Relaxed structures from a DFT study of these cases:
- a 2-atom Cu cluster on Ge(100)-(2×1), with one H on each dimer atom
- a single Cu adatom on Ge(100)-(2×1), with one H on each dimer atom
- a 3-atom Cu cluster on Ge(100)-(2×1), with one H on each dimer atom
- a 4-atom Cu cluster on Ge(100)-(2×1), with one H on each dimer atom
- a 5-atom Cu cluster on Ge(100)-(2×1), with one H on each dimer atom
- a 6-atom Cu cluster on Ge(100)-(2×1), with one H on each dimer atom

They can include metastable forms and reference structures, such as a clean host or a free molecule. Learned potentials proposed many of the starting structures, and made any amorphous part.

A slab (Cu2Ge56H24), relaxed in r2SCAN+rVV10 with the first 32 atoms held:
82
Lattice="11.3135 0 0 0 11.3135 0 0 0 29.2" pbc="T T F"
H 3.676 0.85 2.007
H 9.33 0.848 2
H 4.807 1.982 2.007
H 10.466 1.984 2
H 0.845 3.676 2
H 6.504 3.679 2.007
H 1.981 4.812 2
H 7.635 4.81 2.007
H 3.673 6.505 2
H 9.332 6.507 2.007
H 4.81 7.641 2
H 10.464 7.638 2.007
H 0.847 9.335 2.007
H 6.502 9.333 2
H 1.979 10.467 2.007
H 7.638 10.469 2
Ge 2.827 0.002 2.937
Ge 8.484 0.002 2.937
Ge -0.001 2.83 2.937
Ge 5.656 2.83 2.937
Ge 2.827 5.659 2.937
Ge 8.484 5.659 2.937
Ge -0.001 8.487 2.937
Ge 5.656 8.487 2.937
Ge 1.413 1.416 4.352
Ge 7.07 1.416 4.352
Ge 4.241 4.244 4.352
Ge 9.898 4.244 4.352
Ge 1.413 7.073 4.352
Ge 7.07 7.073 4.352
Ge 4.241 9.901 4.352
Ge 9.898 9.901 4.352
Ge 11.291 0.019 5.756
Ge 2.816 2.847 5.752
Ge 8.495 2.813 5.752
Ge 0.02 5.641 5.756
Ge 5.633 5.68 5.762
Ge 2.847 8.467 5.76
Ge 8.464 8.507 5.76
Ge 5.678 11.294 5.763
Ge 4.24 1.414 7.096
Ge 7.071 4.247 7.096
Ge 9.894 7.067 7.092
Ge 1.418 9.907 7.093
Ge 9.886 1.418 7.228
Ge 1.425 4.243 7.228
Ge 4.242 7.076 7.256
Ge 7.069 9.898 7.256
Ge -0.001 8.487 8.445
Ge 2.815 0.02 8.47
Ge 5.656 2.83 8.462
Ge 8.497 5.641 8.469
Ge 11.312 2.83 8.654
Ge 2.818 5.661 8.707
Ge 5.656 8.486 8.72
Ge 8.493 11.312 8.707
Ge 1.419 1.35 10.021
Ge 6.979 1.471 10.012
Ge 4.332 4.189 10.013
Ge 9.892 4.31 10.021
Ge 7.165 6.994 10.004
Ge 1.333 7.157 10.002
Ge 9.978 9.816 10.002
Ge 4.147 9.979 10.004
Ge 3.378 2.298 11.237
Ge 7.934 3.361 11.237
Ge 5.126 0.502 11.293
Ge 6.185 5.157 11.294
Ge 10.789 6.211 11.28
Ge 9.015 7.965 11.266
Ge 2.296 9.008 11.266
Ge 0.522 10.763 11.279
Cu 1.122 2.595 12.164
Cu 10.19 3.062 12.161
H 5.492 0.15 12.744
H 2.773 2.712 12.707
H 8.54 2.945 12.706
H 5.82 5.511 12.744
H 11.158 5.847 12.727
H 8.627 8.351 12.704
H 2.684 8.623 12.704
H 0.154 11.126 12.727

A slab (Cu2Ge56H24), relaxed in r2SCAN+rVV10 with the first 32 atoms held:
82
Lattice="11.3135 0 0 0 11.3135 0 0 0 29.2" pbc="T T F"
H 3.676 0.85 2.007
H 9.33 0.848 2
H 4.807 1.982 2.007
H 10.466 1.984 2
H 0.845 3.676 2
H 6.504 3.679 2.007
H 1.981 4.812 2
H 7.635 4.81 2.007
H 3.673 6.505 2
H 9.332 6.507 2.007
H 4.81 7.641 2
H 10.464 7.638 2.007
H 0.847 9.335 2.007
H 6.502 9.333 2
H 1.979 10.467 2.007
H 7.638 10.469 2
Ge 2.827 0.002 2.937
Ge 8.484 0.002 2.937
Ge -0.001 2.83 2.937
Ge 5.656 2.83 2.937
Ge 2.827 5.659 2.937
Ge 8.484 5.659 2.937
Ge -0.001 8.487 2.937
Ge 5.656 8.487 2.937
Ge 1.413 1.416 4.352
Ge 7.07 1.416 4.352
Ge 4.241 4.244 4.352
Ge 9.898 4.244 4.352
Ge 1.413 7.073 4.352
Ge 7.07 7.073 4.352
Ge 4.241 9.901 4.352
Ge 9.898 9.901 4.352
Ge 11.289 0.026 5.76
Ge 2.823 2.837 5.752
Ge 8.505 2.81 5.765
Ge 0.008 5.647 5.754
Ge 5.638 5.678 5.757
Ge 2.848 8.468 5.756
Ge 8.462 8.502 5.757
Ge 5.674 11.298 5.762
Ge 4.253 1.422 7.117
Ge 7.069 4.249 7.101
Ge 9.886 7.066 7.109
Ge 1.428 9.915 7.087
Ge 1.382 4.204 7.206
Ge 4.247 7.078 7.244
Ge 7.051 9.878 7.24
Ge 9.891 1.407 7.261
Ge 11.296 8.525 8.44
Ge 5.659 2.857 8.491
Ge 8.467 5.655 8.492
Ge 2.839 11.31 8.474
Ge 2.801 5.628 8.628
Ge 0.018 2.819 8.701
Ge 5.648 8.474 8.74
Ge 8.462 11.282 8.687
Ge 1.494 1.335 10.009
Ge 6.998 1.46 9.994
Ge 9.845 4.301 9.993
Ge 1.244 7.169 10.025
Ge 9.965 9.838 10.013
Ge 4.33 4.191 10.103
Ge 7.111 6.978 10.083
Ge 4.151 9.96 10.051
Cu 3.455 6.576 10.733
Ge 5.132 0.525 11.279
Ge 3.353 2.285 11.291
Ge 8.129 3.182 11.3
Ge 6.341 4.929 11.345
Ge 10.738 6.171 11.296
Ge 9.004 7.968 11.279
Ge 2.284 9.022 11.331
Ge 0.497 10.816 11.275
Cu 5.328 7.024 11.953
H 5.525 0.161 12.722
H 2.969 2.63 12.74
H 8.599 2.721 12.691
H 11.148 5.801 12.731
H 8.651 8.353 12.729
H 0.058 11.244 12.689
H 5.898 5.525 12.789
H 2.571 8.743 12.813

A slab (Cu2Ge56H24), relaxed in r2SCAN+rVV10 with the first 32 atoms held:
82
Lattice="11.3135 0 0 0 11.3135 0 0 0 29.2" pbc="T T F"
H 3.676 0.85 2.007
H 9.33 0.848 2
H 4.807 1.982 2.007
H 10.466 1.984 2
H 0.845 3.676 2
H 6.504 3.679 2.007
H 1.981 4.812 2
H 7.635 4.81 2.007
H 3.673 6.505 2
H 9.332 6.507 2.007
H 4.81 7.641 2
H 10.464 7.638 2.007
H 0.847 9.335 2.007
H 6.502 9.333 2
H 1.979 10.467 2.007
H 7.638 10.469 2
Ge 2.827 0.002 2.937
Ge 8.484 0.002 2.937
Ge -0.001 2.83 2.937
Ge 5.656 2.83 2.937
Ge 2.827 5.659 2.937
Ge 8.484 5.659 2.937
Ge -0.001 8.487 2.937
Ge 5.656 8.487 2.937
Ge 1.413 1.416 4.352
Ge 7.07 1.416 4.352
Ge 4.241 4.244 4.352
Ge 9.898 4.244 4.352
Ge 1.413 7.073 4.352
Ge 7.07 7.073 4.352
Ge 4.241 9.901 4.352
Ge 9.898 9.901 4.352
Ge 11.296 0.006 5.759
Ge 8.505 2.806 5.756
Ge 2.817 2.852 5.754
Ge 0.021 5.643 5.751
Ge 5.624 5.681 5.763
Ge 2.85 8.463 5.765
Ge 8.461 8.517 5.753
Ge 5.674 11.294 5.761
Ge 4.24 1.414 7.101
Ge 7.063 4.238 7.083
Ge 9.899 7.084 7.073
Ge 1.398 9.873 7.11
Ge 9.898 1.399 7.235
Ge 1.442 4.265 7.225
Ge 4.231 7.072 7.271
Ge 7.067 9.904 7.253
Ge 8.447 5.705 8.416
Ge 5.673 2.818 8.468
Ge 0.004 8.436 8.492
Ge 2.817 11.3 8.457
Ge 11.311 2.86 8.622
Ge 5.658 8.49 8.713
Ge 8.493 11.302 8.715
Ge 2.81 5.672 8.75
Ge 9.913 4.442 9.876
Ge 1.486 1.408 9.966
Ge 7.007 1.471 10.035
Ge 4.341 4.171 10.008
Ge 7.17 7.022 10.02
Ge 9.925 9.749 10.011
Ge 4.159 9.982 10.012
Ge 1.237 7.055 10.114
Ge 8.017 3.414 11.145
Ge 6.214 5.144 11.247
Ge 0.523 10.709 11.182
Ge 5.12 0.525 11.284
Ge 3.376 2.311 11.264
Ge 9.069 7.856 11.324
Ge 2.318 8.96 11.266
Ge 10.842 6.053 11.659
Cu 0.234 1.582 12.112
Cu 10.297 3.74 12.205
H 8.596 3.203 12.644
H 5.474 0.147 12.731
H 2.977 2.666 12.708
H 5.881 5.468 12.713
H 8.566 8.371 12.689
H 2.66 8.722 12.747
H 0.12 11.278 12.682
H 11.291 2.826 13.051

A slab (Cu2Ge56H24), relaxed in r2SCAN+rVV10 with the first 32 atoms held:
82
Lattice="11.3135 0 0 0 11.3135 0 0 0 29.2" pbc="T T F"
H 3.676 0.85 2.007
H 9.33 0.848 2
H 4.807 1.982 2.007
H 10.466 1.984 2
H 0.845 3.676 2
H 6.504 3.679 2.007
H 1.981 4.812 2
H 7.635 4.81 2.007
H 3.673 6.505 2
H 9.332 6.507 2.007
H 4.81 7.641 2
H 10.464 7.638 2.007
H 0.847 9.335 2.007
H 6.502 9.333 2
H 1.979 10.467 2.007
H 7.638 10.469 2
Ge 2.827 0.002 2.937
Ge 8.484 0.002 2.937
Ge -0.001 2.83 2.937
Ge 5.656 2.83 2.937
Ge 2.827 5.659 2.937
Ge 8.484 5.659 2.937
Ge -0.001 8.487 2.937
Ge 5.656 8.487 2.937
Ge 1.413 1.416 4.352
Ge 7.07 1.416 4.352
Ge 4.241 4.244 4.352
Ge 9.898 4.244 4.352
Ge 1.413 7.073 4.352
Ge 7.07 7.073 4.352
Ge 4.241 9.901 4.352
Ge 9.898 9.901 4.352
Ge 11.29 0.027 5.762
Ge 2.811 2.845 5.753
Ge 8.509 2.808 5.763
Ge 0.013 5.642 5.753
Ge 5.641 5.675 5.753
Ge 2.843 8.472 5.753
Ge 8.459 8.509 5.763
Ge 5.678 11.29 5.762
Ge 4.238 1.41 7.093
Ge 7.076 4.248 7.093
Ge 9.892 7.069 7.093
Ge 1.417 9.907 7.093
Ge 1.397 4.228 7.227
Ge 4.258 7.089 7.227
Ge 9.907 1.424 7.266
Ge 7.062 9.893 7.266
Ge 5.667 2.819 8.447
Ge 11.301 8.498 8.447
Ge 2.827 0.002 8.466
Ge 8.484 5.659 8.466
Ge 2.827 5.659 8.619
Ge 8.484 0.002 8.704
Ge 0.015 2.846 8.73
Ge 5.64 8.471 8.729
Ge 1.513 1.355 10.022
Ge 7 1.486 10.006
Ge 9.837 4.345 10.022
Ge 7.131 6.973 10.021
Ge 9.967 9.832 10.006
Ge 4.142 9.962 10.021
Ge 4.383 4.103 10.089
Ge 1.272 7.214 10.09
Cu 2.822 5.653 10.971
Ge 5.163 0.476 11.271
Ge 3.401 2.235 11.322
Ge 8.009 3.324 11.271
Ge 6.25 5.086 11.322
Ge 10.717 6.232 11.322
Ge 8.958 7.994 11.271
Ge 2.255 9.081 11.322
Ge 0.492 10.84 11.271
H 5.575 0.077 12.699
H 8.407 2.912 12.699
H 8.559 8.407 12.699
H 0.08 11.238 12.699
H 3.028 2.616 12.765
H 5.87 5.459 12.764
H 11.098 5.86 12.765
H 2.628 8.701 12.764
Cu 2.801 5.643 13.192

A slab (Cu2Ge56H24), relaxed in r2SCAN+rVV10 with the first 32 atoms held:
82
Lattice="11.3135 0 0 0 11.3135 0 0 0 29.2" pbc="T T F"
H 3.676 0.85 2.007
H 9.33 0.848 2
H 4.807 1.982 2.007
H 10.466 1.984 2
H 0.845 3.676 2
H 6.504 3.679 2.007
H 1.981 4.812 2
H 7.635 4.81 2.007
H 3.673 6.505 2
H 9.332 6.507 2.007
H 4.81 7.641 2
H 10.464 7.638 2.007
H 0.847 9.335 2.007
H 6.502 9.333 2
H 1.979 10.467 2.007
H 7.638 10.469 2
Ge 2.827 0.002 2.937
Ge 8.484 0.002 2.937
Ge -0.001 2.83 2.937
Ge 5.656 2.83 2.937
Ge 2.827 5.659 2.937
Ge 8.484 5.659 2.937
Ge -0.001 8.487 2.937
Ge 5.656 8.487 2.937
Ge 1.413 1.416 4.352
Ge 7.07 1.416 4.352
Ge 4.241 4.244 4.352
Ge 9.898 4.244 4.352
Ge 1.413 7.073 4.352
Ge 7.07 7.073 4.352
Ge 4.241 9.901 4.352
Ge 9.898 9.901 4.352
Ge 11.29 0.025 5.753
Ge 8.506 2.806 5.754
Ge 2.805 2.852 5.761
Ge 0.019 5.638 5.762
Ge 5.632 5.68 5.753
Ge 2.851 8.465 5.754
Ge 8.464 8.508 5.763
Ge 5.678 11.293 5.761
Ge 4.242 1.417 7.088
Ge 7.063 4.238 7.072
Ge 9.899 7.073 7.097
Ge 1.419 9.907 7.071
Ge 9.899 1.415 7.25
Ge 4.241 7.073 7.249
Ge 1.412 4.245 7.259
Ge 7.071 9.901 7.259
Ge 2.826 0.001 8.444
Ge 5.657 2.832 8.447
Ge 8.472 5.647 8.44
Ge 0.011 8.499 8.443
Ge 8.482 0.011 8.716
Ge 0 2.822 8.715
Ge 2.836 5.657 8.716
Ge 5.647 8.489 8.715
Ge 1.5 1.332 10.007
Ge 6.986 1.504 10.011
Ge 4.329 4.16 10.01
Ge 9.789 4.299 9.995
Ge 7.124 6.964 9.995
Ge 1.361 7.183 9.999
Ge 10.008 9.848 9.999
Ge 4.157 9.989 10.007
Ge 10.791 6.179 11.178
Ge 9.006 7.964 11.177
Ge 5.125 0.534 11.267
Ge 3.36 2.299 11.267
Ge 7.944 3.357 11.292
Ge 6.181 5.119 11.291
Ge 2.306 9.031 11.289
Ge 0.543 10.793 11.289
H 5.503 0.152 12.706
H 2.978 2.678 12.707
H 8.34 2.977 12.725
H 5.8 5.516 12.724
H 2.686 8.638 12.724
H 0.149 11.173 12.724
H 11.027 5.903 12.786
H 8.727 8.203 12.787
Cu 9.809 6.989 13.291
Cu 9.622 6.778 15.496

A slab (Cu2Ge56H24), relaxed in PBEsol with the first 32 atoms held:
82
Lattice="11.3135 0 0 0 11.3135 0 0 0 29.2" pbc="T T F"
H 3.676 0.85 2.007
H 9.33 0.848 2
H 4.807 1.982 2.007
H 10.466 1.984 2
H 0.845 3.676 2
H 6.504 3.679 2.007
H 1.981 4.812 2
H 7.635 4.81 2.007
H 3.673 6.505 2
H 9.332 6.507 2.007
H 4.81 7.641 2
H 10.464 7.638 2.007
H 0.847 9.335 2.007
H 6.502 9.333 2
H 1.979 10.467 2.007
H 7.638 10.469 2
Ge 2.827 0.002 2.937
Ge 8.484 0.002 2.937
Ge -0.001 2.83 2.937
Ge 5.656 2.83 2.937
Ge 2.827 5.659 2.937
Ge 8.484 5.659 2.937
Ge -0.001 8.487 2.937
Ge 5.656 8.487 2.937
Ge 1.413 1.416 4.352
Ge 7.07 1.416 4.352
Ge 4.241 4.244 4.352
Ge 9.898 4.244 4.352
Ge 1.413 7.073 4.352
Ge 7.07 7.073 4.352
Ge 4.241 9.901 4.352
Ge 9.898 9.901 4.352
Ge 11.292 0.017 5.761
Ge 2.818 2.847 5.757
Ge 8.493 2.813 5.757
Ge 0.019 5.643 5.761
Ge 5.631 5.681 5.767
Ge 2.848 8.466 5.766
Ge 8.464 8.508 5.766
Ge 5.68 11.293 5.767
Ge 4.245 1.415 7.107
Ge 7.067 4.246 7.107
Ge 9.895 7.07 7.106
Ge 1.416 9.903 7.106
Ge 9.881 1.412 7.235
Ge 1.43 4.248 7.235
Ge 4.243 7.077 7.267
Ge 7.068 9.896 7.267
Ge 2.818 0.017 8.482
Ge 5.656 2.83 8.489
Ge 8.493 5.643 8.482
Ge -0.001 8.487 8.473
Ge -0.001 2.83 8.653
Ge 2.82 5.666 8.725
Ge 5.655 8.487 8.738
Ge 8.491 11.308 8.725
Ge 1.419 1.354 10.02
Ge 6.98 1.468 10.041
Ge 4.331 4.193 10.041
Ge 9.892 4.307 10.02
Ge 7.166 6.995 10.026
Ge 1.336 7.157 10.033
Ge 9.976 9.817 10.033
Ge 4.145 9.979 10.026
Ge 5.119 0.505 11.318
Ge 3.37 2.297 11.259
Ge 7.941 3.363 11.26
Ge 6.193 5.156 11.318
Ge 10.79 6.193 11.3
Ge 9.022 7.953 11.293
Ge 2.289 9.021 11.294
Ge 0.521 10.782 11.3
Cu 1.116 2.574 12.161
Cu 10.195 3.087 12.162
H 2.727 2.699 12.745
H 8.584 2.962 12.746
H 8.632 8.333 12.745
H 2.679 8.641 12.745
H 5.479 0.15 12.782
H 5.832 5.51 12.782
H 11.146 5.799 12.759
H 0.164 11.176 12.758

A slab (Cu2Ge56H24), relaxed in rev-vdW-DF2 with the first 32 atoms held:
82
Lattice="11.3135 0 0 0 11.3135 0 0 0 29.2" pbc="T T F"
H 3.676 0.85 2.007
H 9.33 0.848 2
H 4.807 1.982 2.007
H 10.466 1.984 2
H 0.845 3.676 2
H 6.504 3.679 2.007
H 1.981 4.812 2
H 7.635 4.81 2.007
H 3.673 6.505 2
H 9.332 6.507 2.007
H 4.81 7.641 2
H 10.464 7.638 2.007
H 0.847 9.335 2.007
H 6.502 9.333 2
H 1.979 10.467 2.007
H 7.638 10.469 2
Ge 2.827 0.002 2.937
Ge 8.484 0.002 2.937
Ge -0.001 2.83 2.937
Ge 5.656 2.83 2.937
Ge 2.827 5.659 2.937
Ge 8.484 5.659 2.937
Ge -0.001 8.487 2.937
Ge 5.656 8.487 2.937
Ge 1.413 1.416 4.352
Ge 7.07 1.416 4.352
Ge 4.241 4.244 4.352
Ge 9.898 4.244 4.352
Ge 1.413 7.073 4.352
Ge 7.07 7.073 4.352
Ge 4.241 9.901 4.352
Ge 9.898 9.901 4.352
Ge 11.295 0.017 5.792
Ge 2.817 2.845 5.789
Ge 8.494 2.816 5.789
Ge 0.016 5.643 5.792
Ge 5.636 5.677 5.796
Ge 2.845 8.469 5.795
Ge 8.466 8.504 5.795
Ge 5.675 11.297 5.796
Ge 4.239 1.413 7.172
Ge 7.072 4.248 7.172
Ge 9.892 7.066 7.17
Ge 1.419 9.908 7.17
Ge 9.892 1.421 7.293
Ge 1.419 4.24 7.293
Ge 4.241 7.074 7.314
Ge 7.07 9.9 7.314
Ge 2.808 0.027 8.585
Ge 5.656 2.83 8.572
Ge 8.503 5.633 8.585
Ge 11.312 8.487 8.556
Ge 8.499 0 8.794
Ge 11.312 2.83 8.766
Ge 2.813 5.661 8.794
Ge 5.656 8.487 8.803
Ge 6.99 1.464 10.142
Ge 4.321 4.196 10.142
Ge 7.16 7.005 10.129
Ge 1.336 7.149 10.137
Ge 9.975 9.825 10.137
Ge 4.151 9.969 10.129
Ge 1.42 1.36 10.179
Ge 9.891 4.3 10.18
Ge 3.391 2.296 11.409
Ge 7.919 3.364 11.41
Ge 9.001 7.98 11.434
Ge 2.31 8.993 11.434
Ge 5.152 0.475 11.455
Ge 6.159 5.186 11.456
Ge 10.793 6.209 11.455
Ge 0.518 10.765 11.455
Cu 1.134 2.633 12.389
Cu 10.177 3.027 12.39
H 5.537 0.104 12.917
H 2.792 2.725 12.906
H 8.518 2.935 12.907
H 5.774 5.557 12.917
H 11.181 5.844 12.916
H 8.59 8.385 12.88
H 2.721 8.588 12.88
H 0.131 11.13 12.916

A slab (Cu2Ge56H24), relaxed in PBEsol with the first 32 atoms held:
82
Lattice="11.3135 0 0 0 11.3135 0 0 0 29.2" pbc="T T F"
H 3.676 0.85 2.007
H 9.33 0.848 2
H 4.807 1.982 2.007
H 10.466 1.984 2
H 0.845 3.676 2
H 6.504 3.679 2.007
H 1.981 4.812 2
H 7.635 4.81 2.007
H 3.673 6.505 2
H 9.332 6.507 2.007
H 4.81 7.641 2
H 10.464 7.638 2.007
H 0.847 9.335 2.007
H 6.502 9.333 2
H 1.979 10.467 2.007
H 7.638 10.469 2
Ge 2.827 0.002 2.937
Ge 8.484 0.002 2.937
Ge -0.001 2.83 2.937
Ge 5.656 2.83 2.937
Ge 2.827 5.659 2.937
Ge 8.484 5.659 2.937
Ge -0.001 8.487 2.937
Ge 5.656 8.487 2.937
Ge 1.413 1.416 4.352
Ge 7.07 1.416 4.352
Ge 4.241 4.244 4.352
Ge 9.898 4.244 4.352
Ge 1.413 7.073 4.352
Ge 7.07 7.073 4.352
Ge 4.241 9.901 4.352
Ge 9.898 9.901 4.352
Ge 11.288 0.029 5.767
Ge 2.811 2.844 5.758
Ge 8.511 2.806 5.768
Ge 0.013 5.642 5.757
Ge 5.642 5.675 5.757
Ge 2.843 8.473 5.758
Ge 8.457 8.511 5.768
Ge 5.68 11.289 5.767
Ge 4.236 1.406 7.102
Ge 7.079 4.25 7.102
Ge 9.889 7.067 7.102
Ge 1.418 9.911 7.102
Ge 1.389 4.221 7.235
Ge 4.265 7.096 7.234
Ge 9.904 1.422 7.278
Ge 7.064 9.896 7.278
Ge 2.827 0.002 8.488
Ge 5.671 2.814 8.456
Ge 8.484 5.659 8.488
Ge 11.296 8.503 8.456
Ge 2.827 5.659 8.618
Ge 8.484 0.002 8.727
Ge 0.009 2.841 8.748
Ge 5.645 8.476 8.747
Ge 1.51 1.353 10.046
Ge 6.997 1.489 10.032
Ge 9.835 4.341 10.046
Ge 7.133 6.976 10.045
Ge 9.971 9.828 10.032
Ge 4.145 9.964 10.045
Ge 4.379 4.106 10.086
Ge 1.275 7.21 10.086
Cu 2.821 5.652 10.972
Ge 5.15 0.49 11.297
Ge 3.393 2.253 11.34
Ge 7.995 3.336 11.297
Ge 6.233 5.094 11.339
Ge 10.735 6.224 11.34
Ge 8.972 7.982 11.297
Ge 2.262 9.064 11.339
Ge 0.504 10.826 11.296
H 5.563 0.094 12.737
H 8.39 2.924 12.737
H 8.576 8.395 12.737
H 0.092 11.222 12.737
H 3.022 2.676 12.786
H 5.814 5.464 12.785
H 11.159 5.854 12.785
H 2.632 8.644 12.785
Cu 2.79 5.635 13.195

A slab (Cu2Ge56H24), relaxed in rev-vdW-DF2 with the first 32 atoms held:
82
Lattice="11.3135 0 0 0 11.3135 0 0 0 29.2" pbc="T T F"
H 3.676 0.85 2.007
H 9.33 0.848 2
H 4.807 1.982 2.007
H 10.466 1.984 2
H 0.845 3.676 2
H 6.504 3.679 2.007
H 1.981 4.812 2
H 7.635 4.81 2.007
H 3.673 6.505 2
H 9.332 6.507 2.007
H 4.81 7.641 2
H 10.464 7.638 2.007
H 0.847 9.335 2.007
H 6.502 9.333 2
H 1.979 10.467 2.007
H 7.638 10.469 2
Ge 2.827 0.002 2.937
Ge 8.484 0.002 2.937
Ge -0.001 2.83 2.937
Ge 5.656 2.83 2.937
Ge 2.827 5.659 2.937
Ge 8.484 5.659 2.937
Ge -0.001 8.487 2.937
Ge 5.656 8.487 2.937
Ge 1.413 1.416 4.352
Ge 7.07 1.416 4.352
Ge 4.241 4.244 4.352
Ge 9.898 4.244 4.352
Ge 1.413 7.073 4.352
Ge 7.07 7.073 4.352
Ge 4.241 9.901 4.352
Ge 9.898 9.901 4.352
Ge 11.292 0.026 5.796
Ge 2.812 2.845 5.79
Ge 8.508 2.809 5.796
Ge 0.013 5.644 5.789
Ge 5.641 5.673 5.789
Ge 2.842 8.472 5.79
Ge 8.459 8.508 5.796
Ge 5.676 11.291 5.796
Ge 4.236 1.407 7.164
Ge 7.079 4.25 7.165
Ge 9.889 7.067 7.164
Ge 1.419 9.91 7.165
Ge 9.909 1.426 7.325
Ge 1.398 4.23 7.294
Ge 4.256 7.087 7.293
Ge 7.06 9.891 7.325
Ge 5.675 2.81 8.549
Ge 11.293 8.506 8.549
Ge 2.827 0.002 8.578
Ge 8.484 5.659 8.578
Ge 2.827 5.659 8.734
Ge 8.484 0.002 8.788
Ge 0.016 2.848 8.821
Ge 5.638 8.47 8.82
Ge 7.011 1.475 10.139
Ge 9.957 9.842 10.139
Ge 1.51 1.365 10.156
Ge 4.385 4.1 10.212
Ge 9.847 4.342 10.156
Ge 7.121 6.976 10.155
Ge 1.269 7.216 10.213
Ge 4.145 9.952 10.155
Cu 2.822 5.653 11.142
Ge 5.177 0.459 11.436
Ge 8.025 3.31 11.436
Ge 8.942 8.009 11.436
Ge 0.478 10.856 11.436
Ge 3.401 2.237 11.489
Ge 6.247 5.086 11.488
Ge 10.72 6.233 11.489
Ge 2.254 9.079 11.488
H 5.609 0.044 12.873
H 3.012 2.634 12.941
H 8.439 2.879 12.873
H 5.853 5.475 12.941
H 11.117 5.844 12.941
H 8.526 8.44 12.873
H 2.644 8.684 12.941
H 0.047 11.271 12.873
Cu 2.8 5.64 13.398

A slab (Cu3Ge56H24, net moment 0.7 μB), relaxed in r2SCAN+rVV10 with the first 32 atoms held:
83
Lattice="11.3135 0 0 0 11.3135 0 0 0 29.2" pbc="T T F"
H 3.676 0.85 2.007
H 9.33 0.848 2
H 4.807 1.982 2.007
H 10.466 1.984 2
H 0.845 3.676 2
H 6.504 3.679 2.007
H 1.981 4.812 2
H 7.635 4.81 2.007
H 3.673 6.505 2
H 9.332 6.507 2.007
H 4.81 7.641 2
H 10.464 7.638 2.007
H 0.847 9.335 2.007
H 6.502 9.333 2
H 1.979 10.467 2.007
H 7.638 10.469 2
Ge 2.827 0.002 2.937
Ge 8.484 0.002 2.937
Ge -0.001 2.83 2.937
Ge 5.656 2.83 2.937
Ge 2.827 5.659 2.937
Ge 8.484 5.659 2.937
Ge -0.001 8.487 2.937
Ge 5.656 8.487 2.937
Ge 1.413 1.416 4.352
Ge 7.07 1.416 4.352
Ge 4.241 4.244 4.352
Ge 9.898 4.244 4.352
Ge 1.413 7.073 4.352
Ge 7.07 7.073 4.352
Ge 4.241 9.901 4.352
Ge 9.898 9.901 4.352
Ge 11.289 0.033 5.763
Ge 2.815 2.83 5.764
Ge 8.498 2.815 5.766
Ge 0.018 5.638 5.752
Ge 5.655 5.67 5.763
Ge 2.848 8.467 5.753
Ge 8.453 8.511 5.763
Ge 5.671 11.301 5.766
Ge 4.244 1.408 7.129
Ge 7.078 4.242 7.128
Ge 9.892 7.067 7.078
Ge 1.419 9.908 7.079
Ge 1.404 4.221 7.216
Ge 4.264 7.082 7.216
Ge 9.885 1.425 7.254
Ge 7.06 9.914 7.254
Ge 11.261 8.539 8.423
Ge 5.637 2.85 8.512
Ge 8.53 5.645 8.494
Ge 2.841 11.269 8.495
Ge 2.83 5.655 8.614
Ge 8.454 0.031 8.734
Ge 11.309 2.828 8.723
Ge 5.658 8.49 8.723
Ge 1.336 7.149 9.853
Ge 1.447 1.279 9.993
Ge 7.208 7.04 9.992
Ge 9.953 9.847 10.023
Ge 6.965 1.52 10.072
Ge 4.253 4.234 10.054
Ge 9.849 4.31 10.096
Ge 4.176 9.951 10.097
Ge 3.311 2.239 11.229
Ge 6.252 5.174 11.229
Ge 10.824 6.258 11.261
Ge 9.038 7.99 11.311
Ge 2.227 8.974 11.26
Ge 0.495 10.761 11.311
Ge 5.118 0.53 11.359
Ge 7.958 3.366 11.358
Cu 1.926 6.566 12.238
Cu 2.575 4.279 12.279
Cu 4.207 5.897 12.268
H 5.782 5.718 12.748
H 0.212 6.068 12.712
H 2.417 8.27 12.713
H 5.454 0.223 12.828
H 2.766 2.703 12.75
H 8.264 3.031 12.827
H 8.662 8.345 12.76
H 0.14 11.137 12.76
